Relaxed structures from a DFT study of an adlayer of SiH on Pt(111)

They can include metastable forms and reference structures, such as a clean host or a free molecule. Learned potentials proposed many of the starting structures, and made any amorphous part.

A slab (H7Pt76Si7), relaxed in rev-vdW-DF2 with the first 38 atoms held:
90
Lattice="12.1874 0 0 -6.0937 10.5546 0 0 0 25" pbc="T T F"
Pt 0 0 6
Pt 4.811 0.555 6
Pt 9.622 1.111 6
Pt 2.245 1.667 6
Pt 7.056 2.222 6
Pt -0.321 2.777 6
Pt 4.49 3.333 6
Pt 9.301 3.889 6
Pt 1.924 4.444 6
Pt 6.735 5 6
Pt -0.641 5.555 6
Pt 4.169 6.111 6
Pt -3.207 6.666 6
Pt 1.604 7.222 6
Pt 6.414 7.777 6
Pt -0.962 8.333 6
Pt 3.849 8.888 6
Pt -3.528 9.444 6
Pt 1.283 9.999 6
Pt 3.207 0.37 8.283
Pt 8.018 0.926 8.283
Pt 0.641 1.481 8.283
Pt 5.452 2.037 8.283
Pt 10.263 2.592 8.283
Pt 2.886 3.148 8.283
Pt 7.697 3.703 8.283
Pt 0.321 4.259 8.283
Pt 5.132 4.814 8.283
Pt -2.245 5.37 8.283
Pt 2.566 5.925 8.283
Pt 7.377 6.481 8.283
Pt 0 7.036 8.283
Pt 4.811 7.592 8.283
Pt -2.566 8.147 8.283
Pt 2.245 8.703 8.283
Pt -5.132 9.258 8.283
Pt -0.321 9.814 8.283
Pt 4.49 10.369 8.283
Pt 6.453 0.785 10.548
Pt 3.171 7.408 10.534
Pt 5.46 9.013 10.52
Pt 2.949 10.203 10.517
Pt 1.649 0.125 10.551
Pt 11.325 1.317 10.565
Pt 3.847 1.85 10.585
Pt 8.701 2.43 10.624
Pt 1.328 2.967 10.63
Pt 6.072 3.466 10.626
Pt -1.22 4.09 10.552
Pt 3.467 4.631 10.57
Pt 8.323 5.121 10.558
Pt 0.929 5.766 10.64
Pt 5.741 6.189 10.573
Pt -1.638 6.89 10.556
Pt -4.155 7.909 10.612
Pt 0.603 8.568 10.588
Pt -1.926 9.665 10.623
Pt 9.906 1.034 12.833
Pt 6.261 7.584 12.802
Pt 1.495 10.213 12.796
Pt 6.216 10.269 12.82
Pt 3.955 6.128 12.908
Pt 1.506 7.468 12.924
Pt 3.905 8.944 12.929
Pt 2.513 1.026 13.01
Pt 5.249 1.056 13.01
Pt 3.856 3.401 12.996
Pt 9.863 3.742 12.974
Pt -0.81 6.058 12.979
Pt -3.573 6.243 12.986
Pt 0.094 2.384 13.094
Pt 6.265 4.804 13.064
Pt -0.839 8.84 13.059
Pt 7.606 2.342 13.324
Pt 1.534 4.777 13.293
Pt -3.641 8.903 13.307
Si 2.059 2.794 14.44
Si 5.62 2.928 14.435
Si -0.532 4.23 14.421
Si 8.154 4.429 14.42
Si -2.115 7.391 14.419
Si -2.148 10.326 14.438
Si 3.13 7.509 14.544
H 2.136 2.676 15.93
H 5.468 2.952 15.925
H -0.644 4.226 15.914
H 8.204 4.544 15.912
H -2.038 7.303 15.912
H -2.062 10.438 15.928
H 3.152 7.518 16.041

A slab (H7Pt76Si7), relaxed in rev-vdW-DF2 with the first 38 atoms held:
90
Lattice="12.1874 0 0 -6.0937 10.5546 0 0 0 25" pbc="T T F"
Pt 0 0 6
Pt 4.811 0.555 6
Pt 9.622 1.111 6
Pt 2.245 1.667 6
Pt 7.056 2.222 6
Pt -0.321 2.777 6
Pt 4.49 3.333 6
Pt 9.301 3.889 6
Pt 1.924 4.444 6
Pt 6.735 5 6
Pt -0.641 5.555 6
Pt 4.169 6.111 6
Pt -3.207 6.666 6
Pt 1.604 7.222 6
Pt 6.414 7.777 6
Pt -0.962 8.333 6
Pt 3.849 8.888 6
Pt -3.528 9.444 6
Pt 1.283 9.999 6
Pt 3.207 0.37 8.283
Pt 8.018 0.926 8.283
Pt 0.641 1.481 8.283
Pt 5.452 2.037 8.283
Pt 10.263 2.592 8.283
Pt 2.886 3.148 8.283
Pt 7.697 3.703 8.283
Pt 0.321 4.259 8.283
Pt 5.132 4.814 8.283
Pt -2.245 5.37 8.283
Pt 2.566 5.925 8.283
Pt 7.377 6.481 8.283
Pt 0 7.036 8.283
Pt 4.811 7.592 8.283
Pt -2.566 8.147 8.283
Pt 2.245 8.703 8.283
Pt -5.132 9.258 8.283
Pt -0.321 9.814 8.283
Pt 4.49 10.369 8.283
Pt 6.45 0.795 10.549
Pt 3.174 7.41 10.54
Pt 5.465 9.011 10.524
Pt 2.942 10.195 10.518
Pt 1.647 0.129 10.554
Pt 11.321 1.314 10.564
Pt 3.847 1.859 10.583
Pt 8.697 2.43 10.614
Pt 1.335 2.966 10.634
Pt 6.073 3.482 10.626
Pt -1.222 4.085 10.552
Pt 3.483 4.645 10.572
Pt 8.323 5.124 10.557
Pt 0.926 5.751 10.625
Pt 5.752 6.209 10.594
Pt -1.648 6.889 10.552
Pt -4.172 7.908 10.627
Pt 0.583 8.578 10.56
Pt -1.94 9.664 10.63
Pt 9.88 1.041 12.823
Pt 1.515 7.479 12.819
Pt 1.477 10.213 12.811
Pt 6.189 10.293 12.803
Pt 6.268 7.594 12.906
Pt 3.811 8.947 12.936
Pt 2.48 1.044 13.022
Pt 5.22 1.067 12.988
Pt 3.819 3.411 13.003
Pt 9.846 3.755 12.967
Pt -0.808 6.081 12.975
Pt 3.84 6.127 12.952
Pt -3.575 6.246 12.985
Pt 0.068 2.403 13.091
Pt 6.231 4.814 13.07
Pt -0.831 8.853 13.079
Pt 7.579 2.355 13.299
Pt 1.511 4.799 13.308
Pt -3.634 8.919 13.289
Si 5.595 2.926 14.425
Si -0.559 4.25 14.421
Si 8.13 4.432 14.412
Si -2.126 7.402 14.417
Si -2.161 10.345 14.435
Si 2.024 2.813 14.453
Si 4.66 7.551 14.547
H 2.092 2.692 15.944
H 5.446 2.937 15.915
H -0.683 4.244 15.912
H 8.182 4.541 15.905
H -2.059 7.315 15.91
H -2.075 10.462 15.925
H 4.69 7.566 16.043

A slab (H7Pt76Si7), relaxed in rev-vdW-DF2 with the first 38 atoms held:
90
Lattice="12.1874 0 0 -6.0937 10.5546 0 0 0 25" pbc="T T F"
Pt 0 0 6
Pt 4.811 0.555 6
Pt 9.622 1.111 6
Pt 2.245 1.667 6
Pt 7.056 2.222 6
Pt -0.321 2.777 6
Pt 4.49 3.333 6
Pt 9.301 3.889 6
Pt 1.924 4.444 6
Pt 6.735 5 6
Pt -0.641 5.555 6
Pt 4.169 6.111 6
Pt -3.207 6.666 6
Pt 1.604 7.222 6
Pt 6.414 7.777 6
Pt -0.962 8.333 6
Pt 3.849 8.888 6
Pt -3.528 9.444 6
Pt 1.283 9.999 6
Pt 3.207 0.37 8.283
Pt 8.018 0.926 8.283
Pt 0.641 1.481 8.283
Pt 5.452 2.037 8.283
Pt 10.263 2.592 8.283
Pt 2.886 3.148 8.283
Pt 7.697 3.703 8.283
Pt 0.321 4.259 8.283
Pt 5.132 4.814 8.283
Pt -2.245 5.37 8.283
Pt 2.566 5.925 8.283
Pt 7.377 6.481 8.283
Pt 0 7.036 8.283
Pt 4.811 7.592 8.283
Pt -2.566 8.147 8.283
Pt 2.245 8.703 8.283
Pt -5.132 9.258 8.283
Pt -0.321 9.814 8.283
Pt 4.49 10.369 8.283
Pt 6.069 3.468 10.524
Pt 3.526 4.639 10.517
Pt 0.928 5.806 10.53
Pt 3.229 7.416 10.535
Pt 5.506 9.04 10.531
Pt 1.654 0.164 10.558
Pt 6.418 0.7 10.573
Pt 11.259 1.294 10.62
Pt 3.815 1.806 10.638
Pt 8.665 2.37 10.604
Pt 1.232 2.975 10.573
Pt -1.315 4.099 10.58
Pt 8.362 5.143 10.64
Pt 5.818 6.295 10.582
Pt -1.645 6.86 10.556
Pt 0.635 8.556 10.615
Pt -1.959 9.604 10.552
Pt 2.939 10.205 10.581
Pt -4.147 7.936 10.695
Pt 1.865 4.64 12.762
Pt 6.594 4.812 12.81
Pt -5.8 10.214 12.771
Pt 5.071 0.078 12.926
Pt 4.287 3.381 12.882
Pt -0.529 5.952 12.944
Pt 4.138 6.036 12.903
Pt 1.72 7.366 12.878
Pt -2.032 8.18 12.899
Pt 4.005 8.835 12.869
Pt 1.954 1.938 13.016
Pt 6.64 2.167 12.957
Pt -0.488 3.218 13.041
Pt 1.607 10.129 13.021
Pt 6.626 7.538 13.131
Pt 10.162 0.951 13.189
Pt 8.979 3.361 13.177
Pt -3.293 5.989 13.398
Pt -3.449 10.107 13.911
Si 0.02 8.57 13.971
Si 3.935 1.58 14.343
Si 0.05 1.348 14.373
Si 8.264 1.42 14.449
Si -1.691 4.634 14.502
Si 4.804 7.489 14.542
Si -3.807 7.92 14.656
H -0.056 8.51 15.466
H 4.179 1.798 15.805
H 0.065 1.292 15.867
H 8.136 1.429 15.94
H -1.523 4.613 15.989
H 4.683 7.517 16.035
H -3.837 7.725 16.145

A slab (H7Pt76Si7), relaxed in rev-vdW-DF2 with the first 38 atoms held:
90
Lattice="12.1874 0 0 -6.0937 10.5546 0 0 0 25" pbc="T T F"
Pt 0 0 6
Pt 4.811 0.555 6
Pt 9.622 1.111 6
Pt 2.245 1.667 6
Pt 7.056 2.222 6
Pt -0.321 2.777 6
Pt 4.49 3.333 6
Pt 9.301 3.889 6
Pt 1.924 4.444 6
Pt 6.735 5 6
Pt -0.641 5.555 6
Pt 4.169 6.111 6
Pt -3.207 6.666 6
Pt 1.604 7.222 6
Pt 6.414 7.777 6
Pt -0.962 8.333 6
Pt 3.849 8.888 6
Pt -3.528 9.444 6
Pt 1.283 9.999 6
Pt 3.207 0.37 8.283
Pt 8.018 0.926 8.283
Pt 0.641 1.481 8.283
Pt 5.452 2.037 8.283
Pt 10.263 2.592 8.283
Pt 2.886 3.148 8.283
Pt 7.697 3.703 8.283
Pt 0.321 4.259 8.283
Pt 5.132 4.814 8.283
Pt -2.245 5.37 8.283
Pt 2.566 5.925 8.283
Pt 7.377 6.481 8.283
Pt 0 7.036 8.283
Pt 4.811 7.592 8.283
Pt -2.566 8.147 8.283
Pt 2.245 8.703 8.283
Pt -5.132 9.258 8.283
Pt -0.321 9.814 8.283
Pt 4.49 10.369 8.283
Pt 1.606 0.137 10.52
Pt 0.633 8.543 10.535
Pt 2.961 10.164 10.529
Pt 6.476 0.784 10.553
Pt 11.319 1.306 10.574
Pt 3.824 1.844 10.554
Pt 8.713 2.424 10.602
Pt 6.074 3.458 10.621
Pt -1.239 4.087 10.559
Pt 3.451 4.614 10.572
Pt 8.328 5.114 10.58
Pt 0.925 5.746 10.626
Pt 5.742 6.162 10.571
Pt -1.639 6.881 10.565
Pt 3.2 7.403 10.562
Pt -4.164 7.874 10.593
Pt 5.456 8.974 10.558
Pt -1.949 9.677 10.607
Pt 1.275 2.97 10.707
Pt 9.787 0.997 12.771
Pt 6.331 7.444 12.837
Pt -5.809 10.085 12.832
Pt 1.446 10.092 12.806
Pt 2.571 0.927 12.948
Pt 3.911 3.309 12.926
Pt 3.986 6.077 12.917
Pt 1.52 7.376 12.883
Pt -0.823 8.738 12.895
Pt 5.176 0.833 12.97
Pt 9.88 3.682 13.023
Pt -0.814 5.984 12.99
Pt 6.271 4.724 13.111
Pt -3.547 6.152 13.091
Pt 7.517 2.281 13.211
Pt 1.543 4.642 13.228
Pt -3.496 8.869 13.166
Pt 3.945 8.886 13.159
Pt 0.089 2.196 13.345
Si 2.173 2.686 14.423
Si 5.577 2.7 14.4
Si 8.148 4.276 14.45
Si -2.064 7.457 14.403
Si 11.104 0.277 14.492
Si -0.49 4.195 14.458
Si 3.035 7.317 14.59
H 2.355 2.609 15.907
H 5.449 2.719 15.891
H -0.6 4.286 15.949
H 8.166 4.317 15.946
H -1.949 7.432 15.896
H 11.011 0.219 15.984
H 2.97 7.216 16.083

A slab (H9Pt76Si9), relaxed in rev-vdW-DF2 with the first 38 atoms held:
94
Lattice="12.1874 0 0 -6.0937 10.5546 0 0 0 25" pbc="T T F"
Pt 0 0 6
Pt 4.811 0.555 6
Pt 9.622 1.111 6
Pt 2.245 1.667 6
Pt 7.056 2.222 6
Pt -0.321 2.777 6
Pt 4.49 3.333 6
Pt 9.301 3.889 6
Pt 1.924 4.444 6
Pt 6.735 5 6
Pt -0.641 5.555 6
Pt 4.169 6.111 6
Pt -3.207 6.666 6
Pt 1.604 7.222 6
Pt 6.414 7.777 6
Pt -0.962 8.333 6
Pt 3.849 8.888 6
Pt -3.528 9.444 6
Pt 1.283 9.999 6
Pt 3.207 0.37 8.283
Pt 8.018 0.926 8.283
Pt 0.641 1.481 8.283
Pt 5.452 2.037 8.283
Pt 10.263 2.592 8.283
Pt 2.886 3.148 8.283
Pt 7.697 3.703 8.283
Pt 0.321 4.259 8.283
Pt 5.132 4.814 8.283
Pt -2.245 5.37 8.283
Pt 2.566 5.925 8.283
Pt 7.377 6.481 8.283
Pt 0 7.036 8.283
Pt 4.811 7.592 8.283
Pt -2.566 8.147 8.283
Pt 2.245 8.703 8.283
Pt -5.132 9.258 8.283
Pt -0.321 9.814 8.283
Pt 4.49 10.369 8.283
Pt 11.171 1.286 10.546
Pt 1.289 2.905 10.54
Pt 8.289 5.212 10.544
Pt 3.245 7.366 10.545
Pt -4.15 8.019 10.544
Pt 0.688 8.553 10.54
Pt 1.587 0.166 10.607
Pt 6.405 0.719 10.581
Pt 3.836 1.877 10.579
Pt 8.638 2.384 10.634
Pt 6.123 3.526 10.581
Pt -1.336 4.104 10.587
Pt 3.566 4.623 10.635
Pt 0.967 5.678 10.592
Pt 5.768 6.325 10.604
Pt -1.549 6.886 10.588
Pt 5.452 9.075 10.573
Pt -1.935 9.668 10.637
Pt 2.917 10.177 10.607
Pt -0.316 2.765 12.722
Pt -3.223 6.677 12.727
Pt 1.618 7.242 12.728
Pt 2.077 3.887 12.928
Pt 8.75 4.043 12.932
Pt -0.547 8.758 12.93
Pt 11.617 0.06 12.997
Pt 4.501 0.827 13.016
Pt 6.995 1.824 13.008
Pt 4.88 3.478 13.016
Pt 6.747 8.248 12.987
Pt 4.088 8.371 12.995
Pt -0.639 5.564 13.083
Pt 1.874 1.147 13.171
Pt 6.473 5.589 13.167
Pt 1.931 9.943 13.178
Pt 9.617 1.642 13.577
Pt 3.724 5.844 13.556
Pt -3.069 9.196 13.55
Si 3.323 2.465 14.412
Si 6.889 3.675 14.409
Si -1.626 3.776 14.369
Si 1.407 5.592 14.363
Si -1.686 7.321 14.361
Si 0.066 10.549 14.412
Si 5.398 7.102 14.568
Si -4.994 10.012 14.568
Si 3.78 10.113 14.578
H 6.084 0.005 15.907
H 3.364 2.528 15.907
H 6.919 3.607 15.904
H -1.546 3.887 15.864
H 1.28 5.599 15.858
H -1.633 7.21 15.857
H 5.56 7.362 16.035
H 3.927 9.839 16.043
H -5.295 10.015 16.035

A slab (H9Pt76Si9), relaxed in rev-vdW-DF2 with the first 38 atoms held:
94
Lattice="12.1874 0 0 -6.0937 10.5546 0 0 0 25" pbc="T T F"
Pt 0 0 6
Pt 4.811 0.555 6
Pt 9.622 1.111 6
Pt 2.245 1.667 6
Pt 7.056 2.222 6
Pt -0.321 2.777 6
Pt 4.49 3.333 6
Pt 9.301 3.889 6
Pt 1.924 4.444 6
Pt 6.735 5 6
Pt -0.641 5.555 6
Pt 4.169 6.111 6
Pt -3.207 6.666 6
Pt 1.604 7.222 6
Pt 6.414 7.777 6
Pt -0.962 8.333 6
Pt 3.849 8.888 6
Pt -3.528 9.444 6
Pt 1.283 9.999 6
Pt 3.207 0.37 8.283
Pt 8.018 0.926 8.283
Pt 0.641 1.481 8.283
Pt 5.452 2.037 8.283
Pt 10.263 2.592 8.283
Pt 2.886 3.148 8.283
Pt 7.697 3.703 8.283
Pt 0.321 4.259 8.283
Pt 5.132 4.814 8.283
Pt -2.245 5.37 8.283
Pt 2.566 5.925 8.283
Pt 7.377 6.481 8.283
Pt 0 7.036 8.283
Pt 4.811 7.592 8.283
Pt -2.566 8.147 8.283
Pt 2.245 8.703 8.283
Pt -5.132 9.258 8.283
Pt -0.321 9.814 8.283
Pt 4.49 10.369 8.283
Pt 1.625 0.131 10.544
Pt 6.452 0.783 10.545
Pt 3.48 4.636 10.543
Pt 3.175 7.454 10.543
Pt 5.433 9.014 10.546
Pt 11.32 1.314 10.553
Pt 3.847 1.852 10.589
Pt 8.697 2.419 10.637
Pt 1.341 2.98 10.624
Pt 6.083 3.46 10.624
Pt -1.216 4.094 10.573
Pt 8.326 5.117 10.574
Pt 0.934 5.767 10.635
Pt 5.747 6.203 10.559
Pt -1.651 6.903 10.573
Pt -4.178 7.92 10.64
Pt 0.583 8.594 10.558
Pt -1.965 9.671 10.623
Pt 2.949 10.192 10.55
Pt 9.904 1.063 12.815
Pt 3.957 6.146 12.805
Pt 1.507 7.479 12.806
Pt 6.233 7.549 12.827
Pt 1.423 10.154 12.818
Pt 6.166 10.347 12.803
Pt 2.521 0.999 13.006
Pt 5.241 1.114 12.989
Pt 0.091 2.476 13.025
Pt 3.773 3.417 12.996
Pt 9.799 3.779 12.979
Pt 6.264 4.783 13.04
Pt -0.797 6.032 12.975
Pt -3.552 6.286 12.981
Pt -0.912 8.829 13.024
Pt 7.612 2.322 13.538
Pt 1.555 4.877 13.559
Pt -3.724 8.901 13.559
Pt 3.849 8.882 13.86
Si 2.005 2.737 14.447
Si 5.533 2.984 14.44
Si -0.599 4.212 14.449
Si 8.121 4.515 14.448
Si -2.069 7.364 14.448
Si -2.093 10.359 14.445
Si 8.76 0.247 14.663
Si 2.782 6.896 14.663
Si 6.102 8.965 14.666
H 2.071 2.514 15.929
H 5.306 3.024 15.922
H -0.798 4.165 15.934
H 8.187 4.703 15.934
H -1.928 7.214 15.933
H -1.924 10.53 15.925
H 8.588 0.474 16.135
H 2.681 6.635 16.136
H 6.373 9.022 16.139

A slab (H9Pt76Si9), relaxed in rev-vdW-DF2 with the first 38 atoms held:
94
Lattice="12.1874 0 0 -6.0937 10.5546 0 0 0 25" pbc="T T F"
Pt 0 0 6
Pt 4.811 0.555 6
Pt 9.622 1.111 6
Pt 2.245 1.667 6
Pt 7.056 2.222 6
Pt -0.321 2.777 6
Pt 4.49 3.333 6
Pt 9.301 3.889 6
Pt 1.924 4.444 6
Pt 6.735 5 6
Pt -0.641 5.555 6
Pt 4.169 6.111 6
Pt -3.207 6.666 6
Pt 1.604 7.222 6
Pt 6.414 7.777 6
Pt -0.962 8.333 6
Pt 3.849 8.888 6
Pt -3.528 9.444 6
Pt 1.283 9.999 6
Pt 3.207 0.37 8.283
Pt 8.018 0.926 8.283
Pt 0.641 1.481 8.283
Pt 5.452 2.037 8.283
Pt 10.263 2.592 8.283
Pt 2.886 3.148 8.283
Pt 7.697 3.703 8.283
Pt 0.321 4.259 8.283
Pt 5.132 4.814 8.283
Pt -2.245 5.37 8.283
Pt 2.566 5.925 8.283
Pt 7.377 6.481 8.283
Pt 0 7.036 8.283
Pt 4.811 7.592 8.283
Pt -2.566 8.147 8.283
Pt 2.245 8.703 8.283
Pt -5.132 9.258 8.283
Pt -0.321 9.814 8.283
Pt 4.49 10.369 8.283
Pt 6.392 0.76 10.521
Pt 8.739 2.423 10.533
Pt 5.789 6.267 10.498
Pt 1.555 0.19 10.57
Pt 11.226 1.326 10.602
Pt 3.835 1.861 10.582
Pt 1.321 2.966 10.581
Pt 6.07 3.514 10.583
Pt -1.233 4.079 10.605
Pt 3.492 4.626 10.556
Pt 8.353 5.154 10.637
Pt 1.003 5.759 10.614
Pt -1.618 6.889 10.56
Pt 3.163 7.473 10.572
Pt -4.17 7.933 10.575
Pt 0.596 8.476 10.573
Pt -1.969 9.665 10.626
Pt 2.882 10.182 10.608
Pt 5.436 9.09 10.686
Pt 4.205 6.144 12.645
Pt 7.281 2.201 12.742
Pt 1.014 9.966 12.705
Pt -0.635 5.693 12.776
Pt 6.496 7.363 12.894
Pt -4.019 9.352 12.933
Pt 2.333 1.448 13.005
Pt 0.163 3.132 13.046
Pt 9.576 3.643 13.046
Pt -3.155 6.598 13.008
Pt -0.17 0.404 13.074
Pt 4.972 0.999 13.113
Pt 3.995 3.517 13.083
Pt 6.573 4.741 13.074
Pt -1.36 8.75 13.12
Pt 9.42 0.771 13.174
Pt 4.154 8.771 13.248
Pt 1.888 5.258 13.395
Pt 0.969 7.692 14.091
Si 10.815 2.102 14.437
Si 5.788 2.88 14.395
Si 6.248 9.091 14.411
Si -2.573 10.354 14.425
Si 2.056 3.233 14.484
Si 8.361 4.957 14.485
Si 3.149 6.948 14.576
Si -1.305 6.962 14.596
Si 2.381 9.631 14.585
H 10.873 2.121 15.935
H 5.892 2.839 15.89
H 6.359 9.017 15.904
H -2.68 10.35 15.919
H 2.077 3.077 15.975
H 8.386 4.95 15.986
H -1.597 6.722 16.047
H 3.689 6.757 15.961
H 2.436 9.979 16.043

A slab (H10Pt76Si10), relaxed in rev-vdW-DF2 with the first 38 atoms held:
96
Lattice="12.1874 0 0 -6.0937 10.5546 0 0 0 25" pbc="T T F"
Pt 0 0 6
Pt 4.811 0.555 6
Pt 9.622 1.111 6
Pt 2.245 1.667 6
Pt 7.056 2.222 6
Pt -0.321 2.777 6
Pt 4.49 3.333 6
Pt 9.301 3.889 6
Pt 1.924 4.444 6
Pt 6.735 5 6
Pt -0.641 5.555 6
Pt 4.169 6.111 6
Pt -3.207 6.666 6
Pt 1.604 7.222 6
Pt 6.414 7.777 6
Pt -0.962 8.333 6
Pt 3.849 8.888 6
Pt -3.528 9.444 6
Pt 1.283 9.999 6
Pt 3.207 0.37 8.283
Pt 8.018 0.926 8.283
Pt 0.641 1.481 8.283
Pt 5.452 2.037 8.283
Pt 10.263 2.592 8.283
Pt 2.886 3.148 8.283
Pt 7.697 3.703 8.283
Pt 0.321 4.259 8.283
Pt 5.132 4.814 8.283
Pt -2.245 5.37 8.283
Pt 2.566 5.925 8.283
Pt 7.377 6.481 8.283
Pt 0 7.036 8.283
Pt 4.811 7.592 8.283
Pt -2.566 8.147 8.283
Pt 2.245 8.703 8.283
Pt -5.132 9.258 8.283
Pt -0.321 9.814 8.283
Pt 4.49 10.369 8.283
Pt 3.463 4.63 10.54
Pt 5.76 6.199 10.538
Pt 3.214 7.456 10.54
Pt 2.971 10.198 10.535
Pt 1.608 0.152 10.563
Pt 6.44 0.771 10.551
Pt 11.31 1.315 10.572
Pt 3.828 1.839 10.566
Pt 6.08 3.447 10.624
Pt -1.22 4.094 10.564
Pt 8.329 5.1 10.574
Pt 0.954 5.763 10.609
Pt -1.64 6.903 10.566
Pt -4.15 7.926 10.623
Pt 0.602 8.576 10.554
Pt 5.468 9.026 10.575
Pt -1.961 9.671 10.647
Pt 8.7 2.409 10.67
Pt 1.294 2.975 10.684
Pt 9.937 0.994 12.847
Pt 4.065 6.135 12.808
Pt 1.614 7.453 12.803
Pt 6.368 7.471 12.784
Pt 1.468 10.096 12.758
Pt 4.012 3.375 12.88
Pt -0.68 5.989 12.913
Pt -5.846 10.219 12.896
Pt 2.721 0.89 12.982
Pt 9.926 3.713 13.008
Pt 6.413 4.762 13.041
Pt -3.413 6.22 12.978
Pt -0.841 8.79 13.038
Pt 5.39 1.07 13.128
Pt 0.313 2.41 13.236
Pt 1.702 4.793 13.421
Pt -3.593 8.807 13.635
Pt 7.736 2.282 13.663
Pt 3.945 8.827 14.051
Si 2.35 2.723 14.398
Si -0.455 4.263 14.442
Si 5.66 3.009 14.488
Si 8.261 4.483 14.479
Si -1.913 7.275 14.463
Si -1.976 10.289 14.523
Si 11.427 0.855 14.613
Si 8.64 0.109 14.703
Si 2.853 6.826 14.669
Si 6.222 8.679 14.736
H 2.515 2.555 15.878
H -0.633 4.314 15.93
H -1.735 7.09 15.94
H 5.361 3.131 15.953
H 8.329 4.741 15.956
H -1.822 10.438 16.008
H 11.357 0.885 16.107
H 2.662 6.456 16.11
H 8.372 0.287 16.167
H 6.558 8.632 16.196

A slab (H10Pt76Si10), relaxed in rev-vdW-DF2 with the first 38 atoms held:
96
Lattice="12.1874 0 0 -6.0937 10.5546 0 0 0 25" pbc="T T F"
Pt 0 0 6
Pt 4.811 0.555 6
Pt 9.622 1.111 6
Pt 2.245 1.667 6
Pt 7.056 2.222 6
Pt -0.321 2.777 6
Pt 4.49 3.333 6
Pt 9.301 3.889 6
Pt 1.924 4.444 6
Pt 6.735 5 6
Pt -0.641 5.555 6
Pt 4.169 6.111 6
Pt -3.207 6.666 6
Pt 1.604 7.222 6
Pt 6.414 7.777 6
Pt -0.962 8.333 6
Pt 3.849 8.888 6
Pt -3.528 9.444 6
Pt 1.283 9.999 6
Pt 3.207 0.37 8.283
Pt 8.018 0.926 8.283
Pt 0.641 1.481 8.283
Pt 5.452 2.037 8.283
Pt 10.263 2.592 8.283
Pt 2.886 3.148 8.283
Pt 7.697 3.703 8.283
Pt 0.321 4.259 8.283
Pt 5.132 4.814 8.283
Pt -2.245 5.37 8.283
Pt 2.566 5.925 8.283
Pt 7.377 6.481 8.283
Pt 0 7.036 8.283
Pt 4.811 7.592 8.283
Pt -2.566 8.147 8.283
Pt 2.245 8.703 8.283
Pt -5.132 9.258 8.283
Pt -0.321 9.814 8.283
Pt 4.49 10.369 8.283
Pt 6.43 0.775 10.536
Pt 11.339 1.334 10.533
Pt 3.48 4.643 10.524
Pt 8.321 5.131 10.544
Pt -1.644 6.897 10.544
Pt 3.195 7.472 10.543
Pt 2.962 10.207 10.537
Pt 1.626 0.132 10.567
Pt 3.848 1.842 10.561
Pt 8.679 2.453 10.592
Pt 6.068 3.484 10.619
Pt -1.204 4.102 10.555
Pt 0.947 5.774 10.63
Pt 5.763 6.262 10.605
Pt -4.182 7.922 10.648
Pt 0.586 8.593 10.586
Pt 5.457 9.039 10.577
Pt 1.318 2.974 10.726
Pt -1.949 9.627 10.738
Pt 9.859 1.17 12.705
Pt 3.895 6.135 12.809
Pt 1.65 7.487 12.797
Pt 1.53 10.362 12.793
Pt -0.733 6.156 12.949
Pt -3.485 6.29 12.929
Pt 6.196 10.318 12.871
Pt 2.525 1.158 12.956
Pt 5.275 1.166 12.999
Pt 3.881 3.473 12.979
Pt 9.902 3.86 12.995
Pt 6.309 4.827 13.027
Pt 6.217 7.529 13.008
Pt -3.458 8.985 13.232
Pt 0.104 2.44 13.388
Pt 7.636 2.46 13.412
Pt 1.556 4.83 13.377
Pt -0.669 8.951 13.37
Pt 3.742 9.261 14.109
Si 8.182 4.559 14.438
Si -2.068 7.393 14.434
Si 2.174 2.881 14.51
Si 5.616 3.013 14.455
Si -0.537 4.414 14.489
Si -2.139 10.516 14.453
Si 6.89 9.001 14.638
Si 11.026 0.731 14.663
Si 4.579 7.211 14.714
Si 1.465 8.907 14.655
H 3.89 0.144 15.939
H 5.422 3.068 15.94
H 8.21 4.747 15.925
H -2.128 7.23 15.923
H 2.379 2.725 15.986
H -0.752 4.522 15.969
H 11.089 1.049 16.126
H 4.804 6.574 16.055
H 1.116 8.803 16.111
H 6.857 9.117 16.129
